Relaxed structures: Fm-3m Al(110) on Pna21 MgSiN2(010)

9 cells of Al(110) on 4 of MgSiN2(010), with [1-1-2] along [001]; the film is strained by +2.1% and +1.8% in the plane and −1.2% along its normal. The learned potential PET-MAD placed the film on the substrate, for up to three pairs of terminations. DFT then relaxed up to 6 Å on each side of the interface, with the rest of the substrate held and the rest of the film rigid, and the same atoms of each slab alone.

The interface (Al81Mg48N96Si48), relaxed in r2SCAN+rVV10:
273
Lattice="4.9739 0 0 0 21.0435 0 0 0 44.8" pbc="T T F"
N 2.893 2.103 6.94
N 2.893 7.364 6.94
N 2.893 12.625 6.94
N 2.893 17.886 6.94
Mg 4.916 2.171 7.097
Mg 4.916 7.432 7.097
Mg 4.916 12.693 7.097
Mg 4.916 17.954 7.097
N 0.722 0.272 7.336
N 0.722 5.533 7.336
N 0.722 10.794 7.336
N 0.722 16.055 7.336
Si 2.347 0.647 7.433
Si 2.347 5.908 7.433
Si 2.347 11.169 7.433
Si 2.347 16.43 7.433
N 3.202 4.99 8.564
N 3.202 10.251 8.564
N 3.202 15.511 8.564
N 3.202 20.772 8.564
Mg 2.475 3.116 8.674
Si 4.932 4.886 8.736
Mg 2.475 8.377 8.674
Si 4.932 10.147 8.736
Mg 2.475 13.637 8.674
Si 4.932 15.408 8.736
Mg 2.475 18.898 8.674
Si 4.932 20.669 8.736
N 0.377 3.203 8.917
N 0.377 8.464 8.917
N 0.377 13.725 8.917
N 0.377 18.986 8.917
N 0.383 0.575 10.156
N 0.383 5.836 10.156
N 0.383 11.097 10.156
N 0.383 16.357 10.156
Si 4.906 2.266 10.334
Si 4.906 7.527 10.334
Si 4.906 12.788 10.334
Si 4.906 18.049 10.334
Mg 2.491 0.452 10.398
Mg 2.491 5.713 10.398
Mg 2.491 10.974 10.398
Mg 2.491 16.235 10.398
N 3.179 2.385 10.527
N 3.179 7.646 10.527
N 3.179 12.907 10.527
N 3.179 18.168 10.527
N 0.697 2.888 11.761
N 0.697 8.149 11.761
N 0.697 13.41 11.761
N 0.697 18.671 11.761
Mg 4.971 4.82 11.939
Mg 4.971 10.081 11.939
Mg 4.971 15.341 11.939
Mg 4.971 20.602 11.939
Si 2.422 3 11.956
Si 2.422 8.261 11.956
Si 2.422 13.522 11.956
Si 2.422 18.783 11.956
N 2.87 4.688 12.149
N 2.87 9.949 12.149
N 2.87 15.21 12.149
N 2.87 20.471 12.149
N 2.87 2.057 13.369
N 2.87 7.318 13.369
N 2.87 12.579 13.369
N 2.87 17.84 13.369
Si 2.422 0.37 13.561
Mg 4.971 2.189 13.578
Si 2.422 5.631 13.561
Mg 4.971 7.45 13.578
Si 2.422 10.891 13.561
Mg 4.971 12.711 13.578
Si 2.422 16.152 13.561
Mg 4.971 17.972 13.578
N 0.694 0.257 13.754
N 0.694 5.518 13.754
N 0.694 10.779 13.754
N 0.694 16.04 13.754
N 3.18 5.004 14.986
N 3.18 10.265 14.986
N 3.18 15.525 14.986
N 3.18 20.786 14.986
Mg 2.485 3.072 15.162
Si 4.909 4.891 15.179
Mg 2.485 8.332 15.162
Si 4.909 10.152 15.179
Mg 2.485 13.593 15.162
Si 4.909 15.413 15.179
Mg 2.485 18.854 15.162
Si 4.909 20.674 15.179
N 0.383 3.204 15.371
N 0.383 8.464 15.371
N 0.383 13.725 15.371
N 0.383 18.986 15.371
N 0.383 0.573 16.591
N 0.383 5.834 16.591
N 0.383 11.095 16.591
N 0.383 16.356 16.591
Mg 2.485 0.441 16.801
Si 4.909 2.261 16.784
Mg 2.485 5.702 16.801
Si 4.909 7.521 16.784
Mg 2.485 10.963 16.801
Si 4.909 12.782 16.784
Mg 2.485 16.224 16.801
Si 4.909 18.043 16.784
N 3.18 2.373 16.976
N 3.18 7.634 16.976
N 3.18 12.895 16.976
N 3.18 18.156 16.976
N 0.694 2.888 18.209
N 0.694 8.148 18.209
N 0.694 13.409 18.209
N 0.694 18.67 18.209
Si 2.422 3 18.401
Mg 4.971 4.82 18.384
Si 2.422 8.261 18.401
Mg 4.971 10.081 18.384
Si 2.422 13.522 18.401
Mg 4.971 15.341 18.384
Si 2.422 18.783 18.401
Mg 4.971 20.602 18.384
N 2.87 4.688 18.594
N 2.87 9.949 18.594
N 2.87 15.21 18.594
N 2.87 20.471 18.594
N 2.87 2.057 19.814
N 2.87 7.318 19.814
N 2.87 12.579 19.814
N 2.87 17.84 19.814
Si 2.424 0.374 19.989
Mg 4.971 2.196 20.018
Si 2.422 5.643 19.999
Mg 4.962 7.467 20.031
Si 2.419 10.889 20.021
Mg 0.004 12.707 20.036
Si 2.429 16.147 20.012
Mg 0.003 17.965 20.022
N 0.699 0.271 20.181
N 0.695 5.539 20.199
N 0.687 10.758 20.226
N 0.7 16.037 20.205
N 3.186 5.029 21.421
N 3.192 15.532 21.439
N 3.191 20.797 21.403
N 3.163 10.261 21.455
Mg 2.48 3.125 21.551
Si 4.909 4.914 21.622
Mg 2.451 8.334 21.61
Mg 2.506 13.586 21.639
Si 4.922 15.409 21.637
Mg 2.497 18.875 21.594
Si 4.915 20.706 21.608
Si 4.889 10.149 21.662
N 0.407 3.239 21.793
N 0.389 13.719 21.827
N 0.398 19.02 21.807
N 0.352 8.451 21.867
N 0.39 0.647 22.989
N 0.399 16.386 23.037
Mg 2.477 0.573 23.122
N 0.367 5.818 23.062
N 0.36 11.064 23.085
Si 4.916 2.324 23.198
Si 4.848 7.483 23.243
Mg 2.498 16.263 23.246
Si 4.931 18.064 23.2
Mg 2.474 5.654 23.255
Mg 2.439 10.954 23.311
Si 4.946 12.776 23.273
N 3.195 2.483 23.36
N 3.118 7.587 23.413
N 3.219 12.853 23.445
N 3.212 18.195 23.434
N 0.711 2.971 24.646
N 0.773 13.421 24.639
N 0.737 18.763 24.607
N 0.589 8.066 24.737
Si 2.476 3.074 24.833
Si 2.468 13.569 24.836
Si 2.487 19.019 24.766
Mg 0.07 20.708 24.819
N 2.88 20.681 24.843
Si 2.364 8.181 24.855
Mg 4.835 10.129 24.927
Mg 0.037 15.297 24.879
Mg 0.041 4.9 24.955
N 2.932 15.248 24.958
N 2.889 4.736 25.085
N 2.71 9.852 25.066
Al 3.023 0.966 26.166
Al 0.437 17.885 26.297
Al 0.465 2.051 26.38
Al 2.781 5.917 26.53
Al 2.458 16.189 26.455
Al 0.086 7.643 26.57
Al 2.119 10.312 26.807
Al 3.411 12.631 27.031
Al 2.917 18.797 27.233
Al 0.502 5.394 28.046
Al 4.507 10.043 27.973
Al 2.389 8.002 28.245
Al 0.864 12.421 28.245
Al 3.88 3.075 28.291
Al 0.476 19.488 28.402
Al 2.086 0.716 28.486
Al 4.05 16.826 28.501
Al 2.346 14.657 28.553
Al 3.046 5.484 29.429
Al 1.414 3.145 29.623
Al 4.869 7.738 29.609
Al 4.678 0.796 29.738
Al 1.5 17.135 29.725
Al 1.582 10.151 29.753
Al 3.279 12.374 29.767
Al 4.886 14.668 29.78
Al 3.077 19.475 29.817
Al 3.95 3.164 31.092
Al 0.653 5.462 31.059
Al 2.36 7.771 31.071
Al 4.031 10.066 31.082
Al 0.723 12.429 31.144
Al 2.279 0.808 31.182
Al 2.342 14.77 31.215
Al 3.973 17.104 31.201
Al 0.627 19.456 31.17
Al 4.814 0.767 32.532
Al 1.498 3.105 32.532
Al 3.156 5.443 32.532
Al 4.814 7.781 32.532
Al 1.498 10.119 32.532
Al 3.156 12.457 32.532
Al 4.814 14.796 32.532
Al 1.498 17.134 32.532
Al 3.156 19.472 32.532
Al 2.326 0.766 33.949
Al 3.985 3.104 33.949
Al 0.669 5.442 33.949
Al 2.326 7.78 33.949
Al 3.985 10.118 33.949
Al 0.669 12.457 33.949
Al 2.326 14.795 33.949
Al 3.985 17.133 33.949
Al 0.669 19.471 33.949
Al 4.815 0.766 35.291
Al 1.499 3.104 35.291
Al 3.157 5.443 35.291
Al 4.815 7.781 35.291
Al 1.499 10.119 35.291
Al 3.157 12.457 35.291
Al 4.815 14.795 35.291
Al 1.499 17.134 35.291
Al 3.157 19.472 35.291
Al 2.322 0.758 36.762
Al 3.98 3.097 36.762
Al 0.664 5.435 36.762
Al 2.322 7.773 36.762
Al 3.98 10.111 36.762
Al 0.664 12.449 36.762
Al 2.322 14.787 36.762
Al 3.98 17.126 36.762
Al 0.664 19.464 36.762
Al 4.809 0.758 38.028
Al 1.493 3.097 38.028
Al 3.151 5.435 38.028
Al 4.809 7.773 38.028
Al 1.493 10.111 38.028
Al 3.151 12.449 38.028
Al 4.809 14.787 38.028
Al 1.493 17.126 38.028
Al 3.151 19.464 38.028

The strained slab of Fm-3m Al(110) alone (Al81), relaxed in r2SCAN+rVV10:
81
Lattice="4.9739 0 0 0 21.0435 0 0 0 24" pbc="T T F"
Al 4.814 0.869 6.413
Al 1.498 3.207 6.413
Al 3.156 5.545 6.413
Al 4.814 7.884 6.413
Al 1.498 10.222 6.413
Al 3.156 12.56 6.413
Al 4.814 14.898 6.413
Al 1.498 17.236 6.413
Al 3.156 19.574 6.413
Al 2.327 0.869 7.722
Al 3.985 3.207 7.722
Al 0.669 5.545 7.722
Al 2.327 7.884 7.722
Al 3.985 10.222 7.722
Al 0.669 12.56 7.722
Al 2.327 14.898 7.722
Al 3.985 17.236 7.722
Al 0.669 19.574 7.722
Al 4.814 0.869 9.186
Al 1.498 3.208 9.186
Al 3.156 5.546 9.186
Al 4.814 7.884 9.186
Al 1.498 10.222 9.186
Al 3.156 12.56 9.186
Al 4.814 14.899 9.186
Al 1.498 17.237 9.186
Al 3.156 19.575 9.186
Al 2.327 0.87 10.564
Al 3.985 3.208 10.564
Al 0.669 5.546 10.564
Al 2.327 7.884 10.564
Al 3.985 10.223 10.564
Al 0.669 12.561 10.564
Al 2.327 14.899 10.564
Al 3.985 17.237 10.564
Al 0.669 19.575 10.564
Al 4.815 0.871 11.993
Al 1.499 3.209 11.993
Al 3.157 5.547 11.993
Al 4.815 7.885 11.993
Al 1.499 10.223 11.993
Al 3.157 12.561 11.993
Al 4.815 14.9 11.993
Al 1.499 17.238 11.993
Al 3.157 19.576 11.993
Al 2.328 0.87 13.41
Al 3.986 3.208 13.41
Al 0.67 5.546 13.41
Al 2.328 7.884 13.41
Al 3.986 10.223 13.41
Al 0.67 12.561 13.41
Al 2.328 14.899 13.41
Al 3.986 17.237 13.41
Al 0.67 19.575 13.41
Al 4.816 0.87 14.753
Al 1.5 3.208 14.753
Al 3.158 5.547 14.753
Al 4.816 7.885 14.753
Al 1.5 10.223 14.753
Al 3.158 12.561 14.753
Al 4.816 14.899 14.753
Al 1.5 17.238 14.753
Al 3.158 19.576 14.753
Al 2.323 0.862 16.223
Al 3.981 3.201 16.223
Al 0.665 5.539 16.223
Al 2.323 7.877 16.223
Al 3.981 10.215 16.223
Al 0.665 12.553 16.223
Al 2.323 14.891 16.223
Al 3.981 17.23 16.223
Al 0.665 19.568 16.223
Al 4.81 0.863 17.489
Al 1.494 3.201 17.489
Al 3.152 5.539 17.489
Al 4.81 7.877 17.489
Al 1.494 10.215 17.489
Al 3.152 12.553 17.489
Al 4.81 14.892 17.489
Al 1.494 17.23 17.489
Al 3.152 19.568 17.489

The interface (Al81Mg48N96Si48), relaxed in r2SCAN+rVV10:
273
Lattice="4.9739 0 0 0 21.0435 0 0 0 44.8" pbc="T T F"
N 0.668 2.891 6.928
N 0.668 8.152 6.928
N 0.668 13.412 6.928
N 0.668 18.673 6.928
Mg 4.923 4.757 7.083
Mg 4.923 10.018 7.083
Mg 4.923 15.279 7.083
Mg 4.923 20.54 7.083
N 2.91 4.677 7.349
N 2.91 9.938 7.349
N 2.91 15.198 7.349
N 2.91 20.459 7.349
Si 2.206 3.144 7.407
Si 2.206 8.405 7.407
Si 2.206 13.666 7.407
Si 2.206 18.927 7.407
N 2.884 2.048 8.531
N 2.884 7.309 8.531
N 2.884 12.57 8.531
N 2.884 17.831 8.531
Si 2.416 0.367 8.716
Mg 4.939 2.175 8.7
Si 2.416 5.628 8.716
Mg 4.939 7.436 8.7
Si 2.416 10.888 8.716
Mg 4.939 12.697 8.7
Si 2.416 16.149 8.716
Mg 4.939 17.958 8.7
N 0.69 0.256 8.902
N 0.69 5.516 8.902
N 0.69 10.777 8.902
N 0.69 16.038 8.902
N 3.176 5.019 10.155
N 3.176 10.279 10.155
N 3.176 15.54 10.155
N 3.176 20.801 10.155
Si 4.907 4.893 10.335
Si 4.907 10.154 10.335
Si 4.907 15.415 10.335
Si 4.907 20.676 10.335
Mg 2.484 3.079 10.354
Mg 2.484 8.339 10.354
Mg 2.484 13.6 10.354
Mg 2.484 18.861 10.354
N 0.373 3.203 10.529
N 0.373 8.464 10.529
N 0.373 13.725 10.529
N 0.373 18.985 10.529
N 0.381 0.576 11.748
N 0.381 5.836 11.748
N 0.381 11.097 11.748
N 0.381 16.358 11.748
Si 4.909 2.261 11.945
Si 4.909 7.521 11.945
Si 4.909 12.782 11.945
Si 4.909 18.043 11.945
Mg 2.485 0.441 11.962
Mg 2.485 5.702 11.962
Mg 2.485 10.963 11.962
Mg 2.485 16.224 11.962
N 3.18 2.373 12.138
N 3.18 7.634 12.138
N 3.18 12.895 12.138
N 3.18 18.156 12.138
N 0.694 2.888 13.37
N 0.694 8.148 13.37
N 0.694 13.409 13.37
N 0.694 18.67 13.37
Mg 4.971 4.82 13.546
Mg 4.971 10.081 13.546
Mg 4.971 15.341 13.546
Mg 4.971 20.602 13.546
Si 2.422 3 13.563
Si 2.422 8.261 13.563
Si 2.422 13.522 13.563
Si 2.422 18.783 13.563
N 2.87 4.688 13.755
N 2.87 9.949 13.755
N 2.87 15.21 13.755
N 2.87 20.471 13.755
N 2.87 2.057 14.976
N 2.87 7.318 14.976
N 2.87 12.579 14.976
N 2.87 17.84 14.976
Si 2.422 0.37 15.168
Mg 4.971 2.189 15.185
Si 2.422 5.631 15.168
Mg 4.971 7.45 15.185
Si 2.422 10.891 15.168
Mg 4.971 12.711 15.185
Si 2.422 16.152 15.168
Mg 4.971 17.972 15.185
N 0.694 0.257 15.36
N 0.694 5.518 15.36
N 0.694 10.779 15.36
N 0.694 16.04 15.36
N 3.18 5.004 16.593
N 3.18 10.265 16.593
N 3.18 15.525 16.593
N 3.18 20.786 16.593
Mg 2.485 3.072 16.769
Si 4.909 4.891 16.785
Mg 2.485 8.332 16.769
Si 4.909 10.152 16.785
Mg 2.485 13.593 16.769
Si 4.909 15.413 16.785
Mg 2.485 18.854 16.769
Si 4.909 20.674 16.785
N 0.383 3.204 16.978
N 0.383 8.464 16.978
N 0.383 13.725 16.978
N 0.383 18.986 16.978
N 0.383 0.573 18.198
N 0.383 5.834 18.198
N 0.383 11.095 18.198
N 0.383 16.356 18.198
Mg 2.485 0.441 18.408
Si 4.909 2.261 18.391
Mg 2.485 5.702 18.408
Si 4.909 7.521 18.391
Mg 2.485 10.963 18.408
Si 4.909 12.782 18.391
Mg 2.485 16.224 18.408
Si 4.909 18.043 18.391
N 3.18 2.373 18.583
N 3.18 7.634 18.583
N 3.18 12.895 18.583
N 3.18 18.156 18.583
N 0.694 2.888 19.816
N 0.694 8.148 19.816
N 0.694 13.409 19.816
N 0.694 18.67 19.816
Si 2.421 2.993 20.017
Mg 0.004 4.829 20.002
Si 2.425 8.261 19.997
Mg 4.968 10.062 19.96
Si 2.422 13.52 19.998
Mg 4.973 15.34 19.994
Si 2.422 18.788 20.02
Mg 4.968 20.612 20.023
N 2.873 4.681 20.216
N 2.888 9.935 20.154
N 2.865 15.213 20.187
N 2.846 20.484 20.245
N 2.842 2.057 21.448
N 2.889 7.322 21.404
N 2.882 12.549 21.376
N 2.874 17.859 21.437
Si 2.44 5.649 21.62
Mg 0.018 7.473 21.648
Si 2.442 10.86 21.566
Mg 0 12.645 21.599
Si 2.432 16.168 21.594
Mg 4.971 18.001 21.646
Si 2.39 0.368 21.677
Mg 4.946 2.198 21.653
N 0.722 10.721 21.743
N 0.711 5.528 21.83
N 0.705 16.083 21.796
N 0.653 0.267 21.889
N 3.229 10.211 22.956
N 3.201 15.494 22.98
N 3.198 5.048 23.056
Mg 2.475 13.563 23.125
N 3.12 20.796 23.134
Mg 2.439 3.129 23.216
Si 4.917 4.908 23.246
Mg 2.52 8.321 23.205
Si 4.952 10.143 23.204
Si 4.919 15.383 23.172
N 0.396 13.725 23.327
Mg 2.484 18.826 23.31
Si 4.85 20.682 23.314
N 0.354 3.227 23.456
N 0.468 8.463 23.458
N 0.376 18.999 23.472
N 0.43 11.141 24.514
N 0.428 5.813 24.696
Mg 2.511 10.905 24.733
Si 4.871 12.756 24.723
N 0.426 16.247 24.661
N 0.253 0.64 24.752
Mg 2.521 16.056 24.798
Si 4.79 2.38 24.897
Mg 2.588 5.768 24.9
Si 4.957 7.557 24.881
N 3.165 12.869 24.888
Si 4.926 18.004 24.863
Mg 2.361 0.527 24.971
N 3.066 2.479 25.021
N 3.24 7.673 24.965
N 3.209 17.962 25.009
Al 2.014 13.18 26.291
Al 0.174 15.234 26.343
Al 0.412 5.124 26.538
Al 2.44 3.207 26.612
Al 4.788 0.4 26.701
Al 3.135 8.282 26.699
Al 3.099 17.768 26.845
Al 0.791 19.065 27.046
Al 1.921 10.538 27.364
Al 0.717 7.785 27.49
Al 2.667 15.288 27.696
Al 0.014 2.871 27.919
Al 3.034 5.63 27.945
Al 1.985 0.797 28.164
Al 4.518 10.186 28.319
Al 3.273 12.644 28.514
Al 0.292 16.877 28.451
Al 3.478 19.666 28.456
Al 0.661 5.484 29.433
Al 2.509 3.196 29.483
Al 4.305 0.868 29.734
Al 4.021 7.792 29.66
Al 0.783 12.426 29.713
Al 4.273 14.768 29.824
Al 2.687 17.168 29.757
Al 0.956 19.498 29.768
Al 2.345 10.079 29.879
Al 0.042 3.195 30.997
Al 3.265 5.47 30.991
Al 1.573 7.734 31.043
Al 1.731 0.862 31.087
Al 4.906 10.119 31.122
Al 1.718 14.819 31.07
Al 3.281 12.483 31.194
Al 0.076 17.163 31.167
Al 3.388 19.504 31.177
Al 4.156 0.803 32.525
Al 2.498 3.141 32.525
Al 0.84 5.479 32.525
Al 4.156 7.817 32.525
Al 2.498 10.155 32.525
Al 0.84 12.493 32.525
Al 4.156 14.832 32.525
Al 2.498 17.17 32.525
Al 0.84 19.508 32.525
Al 1.669 0.803 33.942
Al 0.011 3.142 33.942
Al 3.327 5.48 33.942
Al 1.669 7.818 33.942
Al 0.011 10.156 33.942
Al 3.327 12.494 33.942
Al 1.669 14.832 33.942
Al 0.011 17.171 33.942
Al 3.327 19.509 33.942
Al 4.157 0.803 35.285
Al 2.499 3.141 35.285
Al 0.841 5.479 35.285
Al 4.157 7.817 35.285
Al 2.499 10.156 35.285
Al 0.841 12.494 35.285
Al 4.157 14.832 35.285
Al 2.499 17.17 35.285
Al 0.841 19.508 35.285
Al 1.664 0.811 36.755
Al 0.006 3.149 36.755
Al 3.322 5.487 36.755
Al 1.664 7.825 36.755
Al 0.006 10.164 36.755
Al 3.322 12.502 36.755
Al 1.664 14.84 36.755
Al 0.006 17.178 36.755
Al 3.322 19.516 36.755
Al 4.151 0.811 38.021
Al 2.493 3.149 38.021
Al 0.835 5.487 38.021
Al 4.151 7.825 38.021
Al 2.493 10.163 38.021
Al 0.835 12.502 38.021
Al 4.151 14.84 38.021
Al 2.493 17.178 38.021
Al 0.835 19.516 38.021
